Relaxed structures from a DFT study of MeSH adsorbed on bare TiN(100)

They can include metastable forms and reference structures, such as a clean host or a free molecule. Learned potentials proposed many of the starting structures, and made any amorphous part.

A slab (CH4N52STi52), relaxed in r2SCAN+rVV10 with the first 52 atoms held:
110
Lattice="10.77 0 0 0 10.77 0 0 0 27" pbc="T T F"
N 0 0 5
Ti 2.071 0.414 5
N 4.142 0.828 5
Ti 6.213 1.243 5
N 8.285 1.657 5
Ti 10.356 2.071 5
N 1.657 2.485 5
Ti 3.728 2.9 5
N 5.799 3.314 5
Ti 7.87 3.728 5
N 9.941 4.142 5
Ti 1.243 4.557 5
N 3.314 4.971 5
Ti 5.385 5.385 5
N 7.456 5.799 5
Ti 9.527 6.213 5
N 0.828 6.628 5
Ti 2.9 7.042 5
N 4.971 7.456 5
Ti 7.042 7.87 5
N 9.113 8.285 5
Ti 0.414 8.699 5
N 2.485 9.113 5
Ti 4.557 9.527 5
N 6.628 9.941 5
Ti 8.699 10.356 5
Ti 0 0 7.112
N 2.071 0.414 7.112
Ti 4.142 0.828 7.112
N 6.213 1.243 7.112
Ti 8.285 1.657 7.112
N 10.356 2.071 7.112
Ti 1.657 2.485 7.112
N 3.728 2.9 7.112
Ti 5.799 3.314 7.112
N 7.87 3.728 7.112
Ti 9.941 4.142 7.112
N 1.243 4.557 7.112
Ti 3.314 4.971 7.112
N 5.385 5.385 7.112
Ti 7.456 5.799 7.112
N 9.527 6.213 7.112
Ti 0.828 6.628 7.112
N 2.9 7.042 7.112
Ti 4.971 7.456 7.112
N 7.042 7.87 7.112
Ti 9.113 8.285 7.112
N 0.414 8.699 7.112
Ti 2.485 9.113 7.112
N 4.557 9.527 7.112
Ti 6.628 9.941 7.112
N 8.699 10.356 7.112
N -0.001 0.002 9.24
Ti 2.071 0.413 9.22
N 4.142 0.829 9.238
Ti 6.212 1.243 9.22
N 8.285 1.658 9.241
Ti 10.353 2.087 9.23
N 1.655 2.486 9.241
Ti 3.725 2.899 9.218
N 5.802 3.315 9.241
Ti 7.887 3.731 9.235
N 9.941 4.142 9.234
Ti 1.225 4.553 9.236
N 3.311 4.97 9.239
Ti 5.387 5.385 9.217
N 7.458 5.799 9.24
Ti 9.53 6.198 9.23
N 0.829 6.626 9.236
Ti 2.9 7.041 9.222
N 4.971 7.455 9.238
Ti 7.042 7.871 9.22
N 9.114 8.282 9.239
Ti 0.414 8.695 9.22
N 2.485 9.113 9.238
Ti 4.556 9.527 9.22
N 6.628 9.942 9.238
Ti 8.698 10.36 9.217
Ti 4.144 0.83 11.229
Ti 8.282 1.651 11.23
Ti 1.661 2.48 11.231
Ti 5.798 3.315 11.229
Ti 3.317 4.969 11.227
Ti 7.45 5.803 11.228
Ti 0.832 6.634 11.225
Ti 4.969 7.456 11.229
Ti 9.111 8.289 11.225
Ti 2.485 9.116 11.229
Ti 6.627 9.94 11.229
Ti -0.001 10.768 11.228
Ti 9.942 4.138 11.302
N 2.072 0.413 11.383
N 6.212 1.241 11.383
N 10.359 2.057 11.37
N 3.729 2.898 11.384
N 7.858 3.726 11.384
N 1.256 4.56 11.384
N 5.384 5.386 11.384
N 9.524 6.226 11.374
N 2.901 7.043 11.386
N 7.04 7.872 11.384
N 0.414 8.699 11.387
N 4.556 9.527 11.383
N 8.697 10.355 11.383
H 10.446 6.481 13.918
S 10.013 4.108 13.965
H 1.141 5.491 14.151
H 8.766 4.518 14.27
C 0.102 5.63 14.45
H 0.049 5.778 15.527

A slab (CH4N52STi52), relaxed in r2SCAN+rVV10 with the first 52 atoms held:
110
Lattice="10.77 0 0 0 10.77 0 0 0 27" pbc="T T F"
N 0 0 5
Ti 2.071 0.414 5
N 4.142 0.828 5
Ti 6.213 1.243 5
N 8.285 1.657 5
Ti 10.356 2.071 5
N 1.657 2.485 5
Ti 3.728 2.9 5
N 5.799 3.314 5
Ti 7.87 3.728 5
N 9.941 4.142 5
Ti 1.243 4.557 5
N 3.314 4.971 5
Ti 5.385 5.385 5
N 7.456 5.799 5
Ti 9.527 6.213 5
N 0.828 6.628 5
Ti 2.9 7.042 5
N 4.971 7.456 5
Ti 7.042 7.87 5
N 9.113 8.285 5
Ti 0.414 8.699 5
N 2.485 9.113 5
Ti 4.557 9.527 5
N 6.628 9.941 5
Ti 8.699 10.356 5
Ti 0 0 7.112
N 2.071 0.414 7.112
Ti 4.142 0.828 7.112
N 6.213 1.243 7.112
Ti 8.285 1.657 7.112
N 10.356 2.071 7.112
Ti 1.657 2.485 7.112
N 3.728 2.9 7.112
Ti 5.799 3.314 7.112
N 7.87 3.728 7.112
Ti 9.941 4.142 7.112
N 1.243 4.557 7.112
Ti 3.314 4.971 7.112
N 5.385 5.385 7.112
Ti 7.456 5.799 7.112
N 9.527 6.213 7.112
Ti 0.828 6.628 7.112
N 2.9 7.042 7.112
Ti 4.971 7.456 7.112
N 7.042 7.87 7.112
Ti 9.113 8.285 7.112
N 0.414 8.699 7.112
Ti 2.485 9.113 7.112
N 4.557 9.527 7.112
Ti 6.628 9.941 7.112
N 8.699 10.356 7.112
Ti 2.072 0.414 9.22
N 4.143 0.828 9.238
Ti 6.214 1.243 9.22
N 8.285 1.654 9.239
Ti 10.356 2.068 9.217
N 1.656 2.485 9.238
Ti 3.728 2.899 9.22
N 5.8 3.314 9.238
Ti 7.87 3.731 9.218
N 9.941 4.145 9.239
Ti 1.242 4.557 9.222
N 3.314 4.972 9.238
Ti 5.383 5.385 9.22
N 7.456 5.801 9.24
Ti 9.525 6.229 9.23
N 0.827 6.628 9.236
Ti 2.896 7.042 9.219
N 4.974 7.457 9.241
Ti 7.059 7.874 9.234
N 9.113 8.284 9.234
Ti 0.397 8.696 9.236
N 2.482 9.112 9.239
Ti 4.559 9.527 9.217
N 6.629 9.941 9.241
Ti 8.701 10.341 9.23
N 0 10.768 9.241
Ti 0.002 0.007 11.23
Ti 4.141 0.828 11.228
Ti 8.285 1.658 11.227
Ti 1.656 2.487 11.229
Ti 5.8 3.312 11.229
Ti 9.939 4.137 11.225
Ti 3.316 4.971 11.229
Ti 7.452 5.794 11.228
Ti 0.834 6.623 11.225
Ti 4.969 7.456 11.229
Ti 2.488 9.114 11.226
Ti 6.623 9.946 11.23
Ti 9.113 8.289 11.302
N 2.073 0.416 11.383
N 6.212 1.244 11.383
N 10.356 2.072 11.384
N 3.728 2.9 11.383
N 7.869 3.728 11.384
N 1.243 4.555 11.386
N 5.383 5.383 11.384
N 9.53 6.201 11.374
N 2.9 7.042 11.387
N 7.029 7.866 11.384
N 0.428 8.702 11.384
N 4.556 9.529 11.383
N 8.696 10.37 11.369
H 10.476 6.319 13.909
S 9.165 8.344 13.963
H 0.678 7.795 14.15
H 8.17 7.486 14.263
C 10.542 7.266 14.446
H 10.549 7.105 15.522

A slab (CH4N52STi52), relaxed in r2SCAN+rVV10 with the first 52 atoms held:
110
Lattice="10.77 0 0 0 10.77 0 0 0 27" pbc="T T F"
N 0 0 5
Ti 2.071 0.414 5
N 4.142 0.828 5
Ti 6.213 1.243 5
N 8.285 1.657 5
Ti 10.356 2.071 5
N 1.657 2.485 5
Ti 3.728 2.9 5
N 5.799 3.314 5
Ti 7.87 3.728 5
N 9.941 4.142 5
Ti 1.243 4.557 5
N 3.314 4.971 5
Ti 5.385 5.385 5
N 7.456 5.799 5
Ti 9.527 6.213 5
N 0.828 6.628 5
Ti 2.9 7.042 5
N 4.971 7.456 5
Ti 7.042 7.87 5
N 9.113 8.285 5
Ti 0.414 8.699 5
N 2.485 9.113 5
Ti 4.557 9.527 5
N 6.628 9.941 5
Ti 8.699 10.356 5
Ti 0 0 7.112
N 2.071 0.414 7.112
Ti 4.142 0.828 7.112
N 6.213 1.243 7.112
Ti 8.285 1.657 7.112
N 10.356 2.071 7.112
Ti 1.657 2.485 7.112
N 3.728 2.9 7.112
Ti 5.799 3.314 7.112
N 7.87 3.728 7.112
Ti 9.941 4.142 7.112
N 1.243 4.557 7.112
Ti 3.314 4.971 7.112
N 5.385 5.385 7.112
Ti 7.456 5.799 7.112
N 9.527 6.213 7.112
Ti 0.828 6.628 7.112
N 2.9 7.042 7.112
Ti 4.971 7.456 7.112
N 7.042 7.87 7.112
Ti 9.113 8.285 7.112
N 0.414 8.699 7.112
Ti 2.485 9.113 7.112
N 4.557 9.527 7.112
Ti 6.628 9.941 7.112
N 8.699 10.356 7.112
N 0 0 9.234
Ti 2.056 0.412 9.23
N 4.14 0.828 9.239
Ti 6.216 1.243 9.218
N 8.286 1.657 9.24
Ti 10.359 2.054 9.234
N 1.657 2.484 9.241
Ti 3.728 2.899 9.22
N 5.8 3.313 9.238
Ti 7.87 3.729 9.22
N 9.942 4.139 9.241
Ti 1.243 4.554 9.217
N 3.313 4.971 9.238
Ti 5.385 5.385 9.22
N 7.457 5.799 9.238
Ti 9.528 6.217 9.219
N 0.828 6.631 9.239
Ti 2.899 7.041 9.22
N 4.971 7.457 9.238
Ti 7.042 7.871 9.222
N 9.113 8.286 9.236
Ti 0.411 8.716 9.236
N 2.484 9.113 9.241
Ti 4.553 9.527 9.217
N 6.63 9.943 9.239
Ti 8.714 10.358 9.23
Ti 4.143 0.828 11.227
Ti 8.279 1.661 11.228
Ti 1.661 2.49 11.23
Ti 5.797 3.313 11.229
Ti 9.942 4.144 11.229
Ti 3.314 4.972 11.228
Ti 7.456 5.797 11.229
Ti 0.829 6.625 11.226
Ti 4.972 7.457 11.229
Ti 9.109 8.279 11.225
Ti 2.493 9.111 11.23
Ti 6.622 9.944 11.225
Ti 0.004 0 11.302
N 2.085 0.417 11.369
N 6.213 1.244 11.384
N 10.351 2.084 11.384
N 3.729 2.901 11.383
N 7.869 3.729 11.384
N 1.244 4.557 11.383
N 5.385 5.385 11.384
N 9.527 6.213 11.387
N 2.901 7.04 11.383
N 7.04 7.87 11.386
N 0.417 8.685 11.385
N 4.557 9.527 11.384
N 8.686 10.353 11.374
H 8.8 9.411 13.912
S 0.057 10.719 13.964
H 10.275 8.438 14.153
H 9.971 0.946 14.264
C 9.748 9.345 14.448
H 9.587 9.338 15.524

A slab (CH4N52STi52), relaxed in rev-vdW-DF2 with the first 52 atoms held:
110
Lattice="10.7851 0 0 0 10.7851 0 0 0 27.0378" pbc="T T F"
N 0 0 5.007
Ti 2.074 0.415 5.007
N 4.148 0.829 5.007
Ti 6.222 1.245 5.007
N 8.297 1.659 5.007
Ti 10.37 2.074 5.007
N 1.659 2.489 5.007
Ti 3.733 2.904 5.007
N 5.807 3.319 5.007
Ti 7.881 3.733 5.007
N 9.955 4.148 5.007
Ti 1.245 4.563 5.007
N 3.319 4.978 5.007
Ti 5.393 5.393 5.007
N 7.466 5.807 5.007
Ti 9.54 6.222 5.007
N 0.829 6.637 5.007
Ti 2.904 7.052 5.007
N 4.978 7.466 5.007
Ti 7.052 7.881 5.007
N 9.126 8.297 5.007
Ti 0.415 8.711 5.007
N 2.489 9.126 5.007
Ti 4.563 9.54 5.007
N 6.637 9.955 5.007
Ti 8.711 10.37 5.007
Ti 0 0 7.122
N 2.074 0.415 7.122
Ti 4.148 0.829 7.122
N 6.222 1.245 7.122
Ti 8.297 1.659 7.122
N 10.37 2.074 7.122
Ti 1.659 2.489 7.122
N 3.733 2.904 7.122
Ti 5.807 3.319 7.122
N 7.881 3.733 7.122
Ti 9.955 4.148 7.122
N 1.245 4.563 7.122
Ti 3.319 4.978 7.122
N 5.393 5.393 7.122
Ti 7.466 5.807 7.122
N 9.54 6.222 7.122
Ti 0.829 6.637 7.122
N 2.904 7.052 7.122
Ti 4.978 7.466 7.122
N 7.052 7.881 7.122
Ti 9.126 8.297 7.122
N 0.415 8.711 7.122
Ti 2.489 9.126 7.122
N 4.563 9.54 7.122
Ti 6.637 9.955 7.122
N 8.711 10.37 7.122
Ti 2.075 0.414 9.229
Ti 6.222 1.245 9.229
Ti 10.37 2.071 9.227
Ti 3.733 2.903 9.229
Ti 7.881 3.736 9.227
Ti 1.244 4.563 9.23
Ti 5.391 5.393 9.229
Ti 9.538 6.238 9.24
N 0.828 6.637 9.249
Ti 2.901 7.052 9.228
Ti 7.069 7.885 9.243
N 9.125 8.296 9.245
Ti 0.397 8.708 9.246
Ti 4.565 9.54 9.227
Ti 8.714 10.355 9.239
N 4.148 0.829 9.251
N 8.297 1.657 9.253
N 1.658 2.489 9.252
N 5.808 3.319 9.251
N 9.954 4.151 9.252
N 3.318 4.979 9.252
N 7.466 5.809 9.254
N 4.981 7.467 9.255
N 2.485 9.125 9.253
N 6.638 9.955 9.254
N 0 10.784 9.254
Ti 0.002 0.007 11.245
Ti 4.146 0.83 11.243
Ti 8.296 1.661 11.242
Ti 1.659 2.49 11.244
Ti 5.808 3.316 11.244
Ti 9.953 4.143 11.241
Ti 3.321 4.978 11.243
Ti 7.462 5.802 11.243
Ti 0.836 6.632 11.239
Ti 4.976 7.467 11.244
Ti 2.49 9.126 11.242
Ti 6.632 9.96 11.244
Ti 9.125 8.3 11.313
N 2.075 0.416 11.397
N 6.221 1.246 11.396
N 10.371 2.075 11.398
N 3.733 2.904 11.397
N 7.88 3.733 11.398
N 1.245 4.562 11.399
N 5.391 5.391 11.397
N 9.543 6.211 11.391
N 2.904 7.051 11.4
N 7.04 7.877 11.397
N 0.428 8.713 11.401
N 4.562 9.542 11.397
N 8.708 10.384 11.384
H 10.374 6.301 14.004
S 9.132 8.39 13.976
H 8.085 7.57 14.26
H 0.61 7.753 14.278
C 10.45 7.259 14.536
H 10.397 7.111 15.621

A slab (CH4N52STi52), relaxed in vdW-DF2 with the first 52 atoms held:
110
Lattice="11.0371 0 0 0 11.0371 0 0 0 27.6696" pbc="T T F"
N 0 0 5.124
Ti 2.122 0.424 5.124
N 4.245 0.849 5.124
Ti 6.367 1.274 5.124
N 8.491 1.698 5.124
Ti 10.613 2.122 5.124
N 1.698 2.547 5.124
Ti 3.821 2.972 5.124
N 5.943 3.396 5.124
Ti 8.065 3.821 5.124
N 10.188 4.245 5.124
Ti 1.274 4.67 5.124
N 3.396 5.094 5.124
Ti 5.519 5.519 5.124
N 7.641 5.943 5.124
Ti 9.763 6.367 5.124
N 0.849 6.792 5.124
Ti 2.972 7.217 5.124
N 5.094 7.641 5.124
Ti 7.217 8.065 5.124
N 9.339 8.491 5.124
Ti 0.424 8.915 5.124
N 2.547 9.339 5.124
Ti 4.67 9.763 5.124
N 6.792 10.188 5.124
Ti 8.915 10.613 5.124
Ti 0 0 7.288
N 2.122 0.424 7.288
Ti 4.245 0.849 7.288
N 6.367 1.274 7.288
Ti 8.491 1.698 7.288
N 10.613 2.122 7.288
Ti 1.698 2.547 7.288
N 3.821 2.972 7.288
Ti 5.943 3.396 7.288
N 8.065 3.821 7.288
Ti 10.188 4.245 7.288
N 1.274 4.67 7.288
Ti 3.396 5.094 7.288
N 5.519 5.519 7.288
Ti 7.641 5.943 7.288
N 9.763 6.367 7.288
Ti 0.849 6.792 7.288
N 2.972 7.217 7.288
Ti 5.094 7.641 7.288
N 7.217 8.065 7.288
Ti 9.339 8.491 7.288
N 0.424 8.915 7.288
Ti 2.547 9.339 7.288
N 4.67 9.763 7.288
Ti 6.792 10.188 7.288
N 8.915 10.613 7.288
Ti 2.123 0.424 9.447
Ti 6.368 1.274 9.447
Ti 10.613 2.119 9.444
Ti 3.821 2.971 9.447
Ti 8.065 3.824 9.444
Ti 1.273 4.668 9.447
Ti 5.517 5.519 9.447
Ti 2.968 7.217 9.444
Ti 4.673 9.763 9.444
N 4.245 0.848 9.478
N 8.491 1.695 9.48
N 1.697 2.547 9.479
N 5.944 3.396 9.478
N 10.187 4.247 9.48
N 3.396 5.095 9.478
N 7.641 5.944 9.481
Ti 9.76 6.388 9.463
N 0.848 6.792 9.476
N 5.097 7.642 9.482
Ti 7.238 8.069 9.465
N 9.339 8.49 9.473
Ti 0.402 8.912 9.467
N 2.544 9.338 9.481
N 6.793 10.188 9.48
Ti 8.918 10.593 9.462
N 0 11.036 9.481
Ti 0.005 0.011 11.515
Ti 4.241 0.849 11.514
Ti 8.491 1.699 11.513
Ti 1.697 2.551 11.514
Ti 5.944 3.392 11.514
Ti 10.185 4.241 11.511
Ti 3.401 5.094 11.514
Ti 7.634 5.934 11.513
Ti 0.859 6.785 11.506
Ti 5.093 7.642 11.515
Ti 2.548 9.339 11.513
Ti 6.783 10.196 11.513
N 9.767 6.355 11.65
Ti 9.338 8.494 11.594
N 8.911 10.627 11.642
N 2.124 0.427 11.652
N 6.366 1.274 11.652
N 10.614 2.124 11.653
N 3.82 2.972 11.652
N 8.064 3.82 11.654
N 1.275 4.669 11.654
N 5.517 5.516 11.652
N 2.972 7.215 11.655
N 7.203 8.062 11.653
N 0.439 8.917 11.658
N 4.668 9.765 11.653
H 10.524 6.478 14.45
S 9.315 8.605 14.37
H 8.244 7.823 14.643
H 0.527 7.891 14.766
C 10.605 7.423 14.984
H 10.501 7.278 16.056

A slab (CH4N52STi52), relaxed in RPBE with the first 52 atoms held:
110
Lattice="10.896 0 0 0 10.896 0 0 0 27.3159" pbc="T T F"
N 0 0 5.059
Ti 2.095 0.419 5.059
N 4.191 0.838 5.059
Ti 6.286 1.258 5.059
N 8.382 1.676 5.059
Ti 10.477 2.095 5.059
N 1.676 2.514 5.059
Ti 3.772 2.934 5.059
N 5.867 3.353 5.059
Ti 7.962 3.772 5.059
N 10.057 4.191 5.059
Ti 1.258 4.61 5.059
N 3.353 5.029 5.059
Ti 5.448 5.448 5.059
N 7.543 5.867 5.059
Ti 9.639 6.286 5.059
N 0.838 6.706 5.059
Ti 2.934 7.124 5.059
N 5.029 7.543 5.059
Ti 7.124 7.962 5.059
N 9.22 8.382 5.059
Ti 0.419 8.801 5.059
N 2.514 9.22 5.059
Ti 4.61 9.639 5.059
N 6.706 10.057 5.059
Ti 8.801 10.477 5.059
Ti 0 0 7.195
N 2.095 0.419 7.195
Ti 4.191 0.838 7.195
N 6.286 1.258 7.195
Ti 8.382 1.676 7.195
N 10.477 2.095 7.195
Ti 1.676 2.514 7.195
N 3.772 2.934 7.195
Ti 5.867 3.353 7.195
N 7.962 3.772 7.195
Ti 10.057 4.191 7.195
N 1.258 4.61 7.195
Ti 3.353 5.029 7.195
N 5.448 5.448 7.195
Ti 7.543 5.867 7.195
N 9.639 6.286 7.195
Ti 0.838 6.706 7.195
N 2.934 7.124 7.195
Ti 5.029 7.543 7.195
N 7.124 7.962 7.195
Ti 9.22 8.382 7.195
N 0.419 8.801 7.195
Ti 2.514 9.22 7.195
N 4.61 9.639 7.195
Ti 6.706 10.057 7.195
N 8.801 10.477 7.195
Ti 2.095 0.419 9.328
N 4.191 0.837 9.344
Ti 6.287 1.258 9.328
N 8.382 1.674 9.345
Ti 10.477 2.092 9.326
N 1.676 2.514 9.344
Ti 3.772 2.933 9.328
N 5.868 3.353 9.344
Ti 7.962 3.774 9.326
N 10.057 4.193 9.344
Ti 1.257 4.609 9.328
N 3.353 5.03 9.344
Ti 5.447 5.448 9.328
N 7.544 5.869 9.346
Ti 9.636 6.301 9.339
N 0.837 6.706 9.344
Ti 2.931 7.125 9.326
N 5.032 7.544 9.345
Ti 7.14 7.965 9.342
Ti 0.403 8.798 9.342
N 2.511 9.219 9.344
Ti 4.612 9.639 9.326
N 6.707 10.058 9.345
Ti 8.803 10.462 9.339
N 0 10.894 9.346
N 9.219 8.381 9.353
Ti 4.189 0.838 11.349
Ti 8.382 1.678 11.348
Ti 1.676 2.517 11.349
Ti 5.868 3.35 11.349
Ti 10.056 4.187 11.346
Ti 3.356 5.029 11.349
Ti 7.539 5.861 11.349
Ti 0.845 6.7 11.347
Ti 5.026 7.544 11.348
Ti 2.515 9.22 11.347
Ti 6.699 10.063 11.349
Ti 0.003 0.007 11.351
Ti 9.222 8.382 11.428
N 2.097 0.421 11.522
N 6.285 1.258 11.522
N 10.478 2.096 11.522
N 3.772 2.933 11.523
N 7.961 3.772 11.524
N 1.258 4.608 11.524
N 5.447 5.446 11.523
N 9.642 6.274 11.519
N 2.934 7.123 11.524
N 7.111 7.959 11.52
N 0.433 8.803 11.523
N 4.609 9.64 11.523
N 8.797 10.491 11.51
S 9.153 8.561 14.297
H 7.991 7.904 14.525
H 10.178 6.358 14.591
H 0.38 7.716 14.974
C 10.257 7.33 15.09
H 10.025 7.24 16.158
